Relaxed structures: Fm-3m BaF2(110) on R-3m RbTmS2(10-14)

4 cells of BaF2(110) on 3 of RbTmS2(10-14), with [1-10] along [20-2-1]; the film is strained by +2.1% and −3.0% in the plane and +0.6% along its normal. The learned potential PET-MAD placed the film on the substrate, for up to three pairs of terminations. DFT then relaxed up to 6 Å on each side of the interface, with the rest of the substrate held and the rest of the film rigid, and the same atoms of each slab alone.

The interface (36 Ba, 72 F, 21 Rb, 42 S and 21 Tm atoms), relaxed in r2SCAN+rVV10:
192
Lattice="0 8.8867 0 -11.9452 0 0 0 0 51.84" pbc="T T F"
Rb -11.94 6.9 6.724
Rb -7.958 6.9 6.724
Rb -3.977 6.9 6.724
S -9.953 0.661 6.782
S -5.971 0.661 6.782
S -1.99 0.661 6.782
Tm -7.963 2.396 7.228
Tm -3.982 2.396 7.228
Tm 0 2.396 7.228
S -9.954 4.309 7.216
S -5.973 4.309 7.216
S -1.991 4.309 7.216
S -7.964 2.485 9.877
S -3.982 2.485 9.877
S 0 2.485 9.877
Tm -9.955 4.403 9.982
Tm -5.973 4.403 9.982
Tm -1.992 4.403 9.982
Rb -9.952 8.766 9.975
Rb -5.971 8.766 9.975
Rb -1.989 8.766 9.975
S -7.964 6.242 10.192
S -3.982 6.242 10.192
S -0.001 6.242 10.192
S -9.954 4.356 12.768
S -5.973 4.356 12.768
S -1.991 4.356 12.768
Rb -7.963 1.751 13
Rb -3.982 1.751 13
Rb 0 1.751 13
Tm -7.963 6.194 13
Tm -3.982 6.194 13
Tm 0 6.194 13
S -9.954 8.032 13.232
S -5.973 8.032 13.232
S -1.991 8.032 13.232
S -7.963 6.14 15.719
S -3.982 6.14 15.719
S 0 6.14 15.719
Rb -9.954 3.535 15.951
Rb -5.973 3.535 15.951
Rb -1.991 3.535 15.951
Tm -9.954 7.978 15.951
Tm -5.973 7.978 15.951
Tm -1.991 7.978 15.951
S -7.963 0.929 16.183
S -3.982 0.929 16.183
S 0 0.929 16.183
S -9.954 7.924 18.67
S -5.973 7.924 18.67
S -1.991 7.924 18.67
Tm -7.963 0.875 18.902
Tm -3.982 0.875 18.902
Tm 0 0.875 18.902
Rb -7.963 5.319 18.902
Rb -3.982 5.319 18.902
Rb 0 5.319 18.902
S -9.954 2.713 19.134
S -5.973 2.713 19.134
S -1.991 2.713 19.134
S -7.973 0.834 21.619
S -3.974 0.834 21.618
S -0.001 0.83 21.653
Tm -5.974 2.65 21.84
Rb -10.01 7.096 21.799
Rb -5.974 7.117 21.842
Rb -1.937 7.096 21.799
Tm -10.001 2.687 21.877
Tm -1.947 2.687 21.877
S -7.951 4.496 22.049
S -3.997 4.496 22.048
S -0.001 4.467 22.193
S -9.936 2.666 24.643
S -5.974 2.664 24.618
S -2.014 2.666 24.643
Rb -7.89 0.064 24.724
Rb -4.059 0.063 24.722
Tm -7.902 4.553 24.711
Tm -4.048 4.553 24.709
S -9.966 6.308 24.835
S -1.985 6.308 24.835
Rb -0.004 0.053 25.099
S -5.975 6.359 25.116
Tm -0.004 4.511 25.274
F -7.816 4.413 26.99
F -4.138 4.413 26.988
F -10.697 4.41 27.275
F -1.26 4.407 27.274
F -10.467 0.026 27.573
F -1.494 0.025 27.57
F -7.629 0.078 27.591
F -4.333 0.079 27.591
Ba -9.09 2.211 27.567
Ba -2.871 2.21 27.565
Ba -8.995 6.757 27.605
Ba -2.968 6.758 27.603
Ba -5.982 4.482 29.515
Ba -5.981 0.063 29.585
F -7.468 2.342 29.643
F -4.494 2.342 29.641
Ba -0.01 0.023 29.696
F -10.496 2.282 29.729
F -1.468 2.282 29.729
Ba -0.01 4.482 29.651
F -10.479 6.666 29.726
F -7.426 6.651 29.695
F -4.537 6.651 29.694
F -1.486 6.666 29.725
F -7.47 0.054 31.832
F -4.494 0.054 31.833
F -7.438 4.482 31.784
F -4.527 4.483 31.784
F -10.428 0.041 31.876
F -1.537 0.04 31.876
Ba -8.948 2.273 31.87
Ba -3.017 2.273 31.87
F -10.439 4.489 31.859
F -1.525 4.488 31.858
Ba -8.942 6.704 31.878
Ba -3.023 6.704 31.877
Ba -5.982 0.046 34.047
Ba -0.01 0.046 34.047
F -10.471 2.269 34.047
F -7.467 2.267 34.047
F -4.498 2.269 34.047
F -1.494 2.267 34.047
Ba -5.982 4.49 34.047
Ba -0.01 4.49 34.047
F -10.471 6.712 34.047
F -7.467 6.71 34.047
F -4.498 6.712 34.047
F -1.494 6.71 34.047
F -10.453 0.045 36.236
F -7.485 0.047 36.236
F -4.48 0.045 36.236
F -1.512 0.047 36.236
Ba -8.968 2.268 36.236
Ba -2.996 2.268 36.236
F -10.453 4.489 36.236
F -7.485 4.491 36.236
F -4.48 4.489 36.236
F -1.512 4.491 36.236
Ba -8.968 6.711 36.236
Ba -2.996 6.711 36.236
Ba -5.982 0.046 38.425
Ba -0.01 0.046 38.425
F -10.471 2.269 38.426
F -7.467 2.267 38.425
F -4.498 2.269 38.426
F -1.494 2.267 38.425
Ba -5.982 4.49 38.425
Ba -0.01 4.49 38.425
F -10.471 6.712 38.426
F -7.467 6.71 38.425
F -4.498 6.712 38.426
F -1.494 6.71 38.425
F -10.456 0.044 40.634
F -7.477 0.044 40.635
F -4.484 0.044 40.634
F -1.504 0.044 40.635
Ba -8.968 2.267 40.605
Ba -2.996 2.267 40.605
F -10.456 4.487 40.634
F -7.477 4.488 40.635
F -4.484 4.487 40.634
F -1.504 4.488 40.635
Ba -8.968 6.711 40.605
Ba -2.996 6.711 40.605
F -10.456 2.264 42.818
F -7.479 2.264 42.817
F -4.484 2.264 42.818
F -1.506 2.264 42.817
F -10.456 6.708 42.818
F -7.479 6.707 42.817
F -4.484 6.708 42.818
F -1.506 6.707 42.817
Ba -5.982 0.042 42.881
Ba -0.009 0.042 42.881
Ba -5.982 4.485 42.881
Ba -0.009 4.485 42.881
Ba -8.968 2.26 44.884
Ba -2.995 2.26 44.884
Ba -8.968 6.703 44.884
Ba -2.995 6.703 44.884
F -10.354 0.037 44.953
F -7.581 0.039 44.953
F -4.381 0.037 44.953
F -1.608 0.039 44.953
F -10.354 4.481 44.953
F -7.581 4.482 44.953
F -4.381 4.481 44.953
F -1.608 4.482 44.953

The strained slab of Fm-3m BaF2(110) alone (36 Ba and 72 F atoms), relaxed in r2SCAN+rVV10:
108
Lattice="0 8.8867 0 -11.9452 0 0 0 0 30.72" pbc="T T F"
F -10.372 0.073 6.656
F -7.574 0.073 6.656
F -4.4 0.073 6.656
F -1.602 0.073 6.656
Ba -8.974 2.295 6.707
Ba -3.001 2.295 6.707
F -10.372 4.516 6.656
F -7.574 4.517 6.656
F -4.4 4.516 6.656
F -1.602 4.517 6.656
Ba -8.974 6.738 6.707
Ba -3.001 6.738 6.707
Ba -5.987 0.074 8.726
Ba -0.015 0.074 8.726
Ba -5.987 4.518 8.726
Ba -0.015 4.518 8.726
F -10.462 2.296 8.783
F -7.485 2.296 8.783
F -4.489 2.296 8.783
F -1.513 2.296 8.783
F -10.462 6.739 8.783
F -7.485 6.739 8.783
F -4.489 6.739 8.783
F -1.513 6.739 8.783
F -10.461 0.076 10.97
F -7.487 0.076 10.97
F -4.488 0.076 10.97
F -1.514 0.076 10.97
Ba -8.974 2.298 10.993
Ba -3.001 2.298 10.993
F -10.461 4.519 10.97
F -7.487 4.519 10.97
F -4.488 4.519 10.97
F -1.514 4.519 10.97
Ba -8.974 6.741 10.993
Ba -3.001 6.741 10.993
Ba -5.988 0.078 13.171
Ba -0.015 0.078 13.171
F -10.477 2.301 13.171
F -7.472 2.299 13.17
F -4.504 2.301 13.171
F -1.5 2.299 13.17
Ba -5.988 4.521 13.171
Ba -0.015 4.521 13.171
F -10.477 6.744 13.171
F -7.472 6.742 13.17
F -4.504 6.744 13.171
F -1.5 6.742 13.17
F -10.459 0.077 15.36
F -7.49 0.079 15.36
F -4.486 0.077 15.36
F -1.518 0.079 15.36
Ba -8.974 2.3 15.36
Ba -3.002 2.3 15.36
F -10.459 4.52 15.36
F -7.49 4.522 15.36
F -4.486 4.52 15.36
F -1.518 4.522 15.36
Ba -8.974 6.743 15.36
Ba -3.002 6.743 15.36
Ba -5.988 0.078 17.549
Ba -0.015 0.078 17.549
F -10.477 2.301 17.549
F -7.472 2.299 17.549
F -4.504 2.301 17.549
F -1.5 2.299 17.549
Ba -5.988 4.521 17.549
Ba -0.015 4.521 17.549
F -10.477 6.744 17.549
F -7.472 6.742 17.549
F -4.504 6.744 17.549
F -1.5 6.742 17.549
Ba -8.974 2.299 19.729
Ba -3.001 2.299 19.729
Ba -8.974 6.742 19.729
Ba -3.001 6.742 19.729
F -10.462 0.075 19.758
F -7.483 0.076 19.759
F -4.489 0.075 19.758
F -1.51 0.076 19.759
F -10.462 4.519 19.758
F -7.483 4.52 19.759
F -4.489 4.519 19.758
F -1.51 4.52 19.759
F -10.462 2.296 21.942
F -7.485 2.296 21.941
F -4.489 2.296 21.942
F -1.512 2.296 21.941
F -10.462 6.739 21.942
F -7.485 6.739 21.941
F -4.489 6.739 21.942
F -1.512 6.739 21.941
Ba -5.987 0.074 22.005
Ba -0.015 0.074 22.005
Ba -5.987 4.517 22.005
Ba -0.015 4.517 22.005
Ba -8.974 2.292 24.008
Ba -3.001 2.292 24.008
Ba -8.974 6.735 24.008
Ba -3.001 6.735 24.008
F -10.359 0.069 24.077
F -7.586 0.071 24.077
F -4.387 0.069 24.077
F -1.614 0.071 24.077
F -10.359 4.513 24.077
F -7.586 4.514 24.077
F -4.387 4.513 24.077
F -1.614 4.514 24.077
